Relaxed structures: Fm-3m Li2O(111) on I41/amd BaCu2O2(100)

6 cells of Li2O(111) on 1 of BaCu2O2(100), with [1-21] along [010]; the film is strained by +3.5% and +1.8% in the plane and −1.1% along its normal. The learned potential PET-MAD placed the film on the substrate, for up to three pairs of terminations. DFT then relaxed up to 6 Å on each side of the interface, with the rest of the substrate held and the rest of the film rigid, and the same atoms of each slab alone.

The interface (14 Ba, 28 Cu, 84 Li and 70 O atoms), relaxed in r2SCAN+rVV10:
196
Lattice="5.6927 0 0 0 10.027 0 0 0 50.4" pbc="T T F"
Cu 0.001 0.517 6.963
Ba 2.846 2.363 7.331
O 5.691 2.365 7.344
Ba 0.003 5.028 7.346
Cu 1.424 8.655 7.361
Cu 4.264 8.655 7.364
O 2.842 4.833 7.505
O 5.691 7.541 7.504
O 2.844 9.768 7.541
Cu 2.846 6.012 8.864
Cu 5.692 1.603 9.082
O 2.845 2.545 10.185
Cu 1.413 3.698 10.182
Cu 4.274 3.699 10.181
O 5.691 4.87 10.195
O 2.847 7.3 10.188
Ba 0 7.489 10.231
Ba 2.847 9.96 10.243
O 5.69 0.151 10.263
Cu 0 1.253 11.685
Cu 2.846 6.267 11.685
O 0 2.403 13.109
Ba 2.846 2.507 13.109
Ba 0 5.013 13.109
O 2.846 5.117 13.109
O 0 7.624 13.109
Cu 1.423 8.774 13.109
Cu 4.269 8.774 13.109
O 2.846 9.923 13.109
Cu 0 1.253 14.532
Cu 2.846 6.267 14.532
Ba 2.846 0 15.955
O 0 0.104 15.955
O 2.846 2.61 15.955
Cu 1.423 3.76 15.955
Cu 4.269 3.76 15.955
O 0 4.91 15.955
O 2.846 7.417 15.955
Ba 0 7.52 15.955
Cu 0 1.253 17.378
Cu 2.846 6.267 17.378
O 0 2.403 18.801
Ba 2.846 2.507 18.801
Ba 0 5.013 18.801
O 2.846 5.117 18.801
O 0 7.624 18.801
Cu 1.423 8.774 18.801
Cu 4.269 8.774 18.801
O 2.846 9.923 18.801
Cu 5.681 1.246 20.205
Cu 2.841 6.181 20.287
O 5.666 0.099 21.613
O 2.826 2.567 21.611
Ba 0.002 7.474 21.637
Ba 2.832 9.951 21.591
Cu 1.401 3.713 21.66
Cu 4.252 3.715 21.664
O 5.676 4.858 21.707
O 2.828 7.276 21.744
Cu 5.675 1.261 23.027
Cu 2.869 6.132 23.188
Ba 2.768 2.42 24.415
O 5.661 7.636 24.387
Cu 4.192 8.703 24.371
Cu 1.336 8.833 24.405
O 2.81 9.887 24.365
O 5.677 2.3 24.539
Ba 5.671 5.08 24.541
O 2.946 5.047 24.644
Cu 5.282 0.619 25.451
Li 2.823 0.012 26.416
Li 3.075 4.456 26.414
Li 0.232 2.543 26.465
Li 2.835 6.961 26.459
Li 0.041 8.265 26.492
O 4.716 0.181 27.198
O 1.937 2.037 27.166
O 4.762 3.827 27.218
Li 0.038 5.393 27.349
O 1.915 8.614 27.303
O 4.75 6.948 27.433
O 1.897 5.435 27.482
Li 3.785 2.068 27.704
Li 0.934 0.296 27.753
Li 3.818 8.582 27.925
Li 1.349 3.675 28.022
Li 3.701 5.518 28.139
Li 1.106 7.105 28.075
Li 4.758 0.347 29.176
Li 1.962 1.897 29.192
Li 4.806 3.644 29.174
Li 4.812 7.077 29.346
Li 1.943 8.783 29.255
Li 1.893 5.392 29.421
O 3.836 2.006 29.841
O 0.979 0.352 29.869
O 0.994 3.68 29.905
O 3.828 8.722 29.918
O 3.822 5.365 29.974
O 0.982 7.053 29.972
Li 0.043 2.009 30.528
Li 2.897 3.653 30.544
Li 2.908 0.35 30.566
Li 5.678 5.337 30.592
Li 2.874 7.077 30.584
Li 0.039 8.743 30.566
Li 0.978 0.351 31.869
Li 3.824 2.022 31.869
Li 0.978 3.693 31.869
Li 3.824 5.364 31.869
Li 0.978 7.035 31.869
Li 3.824 8.707 31.869
O 2.875 0.351 32.521
O 0.029 2.022 32.521
O 2.875 3.693 32.521
O 0.029 5.364 32.521
O 2.875 7.035 32.521
O 0.029 8.707 32.521
Li 4.773 0.351 33.173
Li 1.926 2.022 33.173
Li 4.773 3.693 33.173
Li 1.926 5.364 33.173
Li 4.773 7.035 33.173
Li 1.926 8.707 33.173
Li 2.875 0.351 34.476
Li 0.029 2.022 34.476
Li 2.875 3.693 34.476
Li 0.029 5.364 34.476
Li 2.875 7.035 34.476
Li 0.029 8.707 34.476
O 4.773 0.351 35.128
O 1.926 2.022 35.128
O 4.773 3.693 35.128
O 1.926 5.364 35.128
O 4.773 7.035 35.128
O 1.926 8.707 35.128
Li 0.978 0.351 35.78
Li 3.824 2.022 35.78
Li 0.978 3.693 35.78
Li 3.824 5.364 35.78
Li 0.978 7.035 35.78
Li 3.824 8.707 35.78
Li 4.773 0.351 37.083
Li 1.926 2.022 37.083
Li 4.773 3.693 37.083
Li 1.926 5.364 37.083
Li 4.773 7.035 37.083
Li 1.926 8.707 37.083
O 0.978 0.351 37.735
O 3.824 2.022 37.735
O 0.978 3.693 37.735
O 3.824 5.364 37.735
O 0.978 7.035 37.735
O 3.824 8.707 37.735
Li 2.875 0.351 38.387
Li 0.029 2.022 38.387
Li 2.875 3.693 38.387
Li 0.029 5.364 38.387
Li 2.875 7.035 38.387
Li 0.029 8.707 38.387
Li 0.973 0.35 39.678
Li 3.82 2.021 39.678
Li 0.973 3.692 39.678
Li 3.82 5.363 39.678
Li 0.973 7.034 39.678
Li 3.82 8.706 39.678
O 2.872 0.351 40.319
O 0.026 2.022 40.319
O 2.872 3.693 40.319
O 0.026 5.364 40.319
O 2.872 7.035 40.319
O 0.026 8.707 40.319
Li 4.761 0.349 40.963
Li 1.915 2.02 40.963
Li 4.761 3.691 40.963
Li 1.915 5.362 40.963
Li 4.761 7.034 40.963
Li 1.915 8.705 40.963
Li 2.864 0.353 42.26
Li 0.017 2.024 42.26
Li 2.864 3.695 42.26
Li 0.017 5.366 42.26
Li 2.864 7.038 42.26
Li 0.017 8.709 42.26
O 4.757 0.349 42.909
O 1.91 2.02 42.909
O 4.757 3.691 42.909
O 1.91 5.363 42.909
O 4.757 7.034 42.909
O 1.91 8.705 42.909
Li 0.951 0.35 43.516
Li 3.797 2.021 43.516
Li 0.951 3.692 43.516
Li 3.797 5.364 43.516
Li 0.951 7.035 43.516
Li 3.797 8.706 43.516

The strained slab of Fm-3m Li2O(111) alone (84 Li and 42 O atoms), relaxed in r2SCAN+rVV10:
126
Lattice="5.6927 0 0 0 10.027 0 0 0 30.24" pbc="T T F"
Li 2.887 0.321 6.709
Li 0.041 1.992 6.709
Li 2.887 3.663 6.709
Li 0.041 5.335 6.709
Li 2.887 7.006 6.709
Li 0.041 8.677 6.709
O 4.777 0.321 7.313
O 1.931 1.993 7.313
O 4.777 3.664 7.313
O 1.931 5.335 7.313
O 4.777 7.006 7.313
O 1.931 8.677 7.313
Li 0.978 0.322 7.968
Li 3.825 1.993 7.968
Li 0.978 3.664 7.968
Li 3.825 5.335 7.968
Li 0.978 7.006 7.968
Li 3.825 8.677 7.968
Li 4.77 0.322 9.27
Li 1.924 1.993 9.27
Li 4.77 3.664 9.27
Li 1.924 5.335 9.27
Li 4.77 7.007 9.27
Li 1.924 8.678 9.27
O 0.972 0.322 9.917
O 3.818 1.993 9.917
O 0.972 3.664 9.917
O 3.818 5.336 9.917
O 0.972 7.007 9.917
O 3.818 8.678 9.917
Li 2.866 0.322 10.564
Li 0.019 1.994 10.564
Li 2.866 3.665 10.564
Li 0.019 5.336 10.564
Li 2.866 7.007 10.564
Li 0.019 8.678 10.564
Li 0.964 0.323 11.861
Li 3.81 1.994 11.861
Li 0.964 3.665 11.861
Li 3.81 5.337 11.861
Li 0.964 7.008 11.861
Li 3.81 8.679 11.861
O 2.861 0.323 12.512
O 0.015 1.994 12.512
O 2.861 3.665 12.512
O 0.015 5.337 12.512
O 2.861 7.008 12.512
O 0.015 8.679 12.512
Li 4.759 0.323 13.164
Li 1.913 1.994 13.164
Li 4.759 3.665 13.164
Li 1.913 5.337 13.164
Li 4.759 7.008 13.164
Li 1.913 8.679 13.164
Li 2.861 0.323 14.468
Li 0.015 1.994 14.468
Li 2.861 3.665 14.468
Li 0.015 5.337 14.468
Li 2.861 7.008 14.468
Li 0.015 8.679 14.468
O 4.759 0.323 15.119
O 1.913 1.994 15.119
O 4.759 3.665 15.119
O 1.913 5.337 15.119
O 4.759 7.008 15.119
O 1.913 8.679 15.119
Li 0.964 0.323 15.771
Li 3.81 1.994 15.771
Li 0.964 3.665 15.771
Li 3.81 5.337 15.771
Li 0.964 7.008 15.771
Li 3.81 8.679 15.771
Li 4.759 0.323 17.075
Li 1.913 1.994 17.075
Li 4.759 3.665 17.075
Li 1.913 5.337 17.075
Li 4.759 7.008 17.075
Li 1.913 8.679 17.075
O 0.964 0.323 17.726
O 3.81 1.994 17.726
O 0.964 3.665 17.726
O 3.81 5.337 17.726
O 0.964 7.008 17.726
O 3.81 8.679 17.726
Li 2.861 0.323 18.378
Li 0.015 1.994 18.378
Li 2.861 3.665 18.378
Li 0.015 5.337 18.378
Li 2.861 7.008 18.378
Li 0.015 8.679 18.378
Li 0.96 0.322 19.67
Li 3.806 1.993 19.67
Li 0.96 3.664 19.67
Li 3.806 5.336 19.67
Li 0.96 7.007 19.67
Li 3.806 8.678 19.67
O 2.859 0.323 20.311
O 0.012 1.994 20.311
O 2.859 3.666 20.311
O 0.012 5.337 20.311
O 2.859 7.008 20.311
O 0.012 8.679 20.311
Li 4.747 0.321 20.955
Li 1.901 1.992 20.955
Li 4.747 3.664 20.955
Li 1.901 5.335 20.955
Li 4.747 7.006 20.955
Li 1.901 8.677 20.955
Li 2.85 0.325 22.252
Li 0.003 1.996 22.252
Li 2.85 3.667 22.252
Li 0.003 5.339 22.252
Li 2.85 7.01 22.252
Li 0.003 8.681 22.252
O 4.743 0.322 22.9
O 1.897 1.993 22.9
O 4.743 3.664 22.9
O 1.897 5.335 22.9
O 4.743 7.006 22.9
O 1.897 8.677 22.9
Li 0.937 0.322 23.508
Li 3.783 1.994 23.508
Li 0.937 3.665 23.508
Li 3.783 5.336 23.508
Li 0.937 7.007 23.508
Li 3.783 8.678 23.508
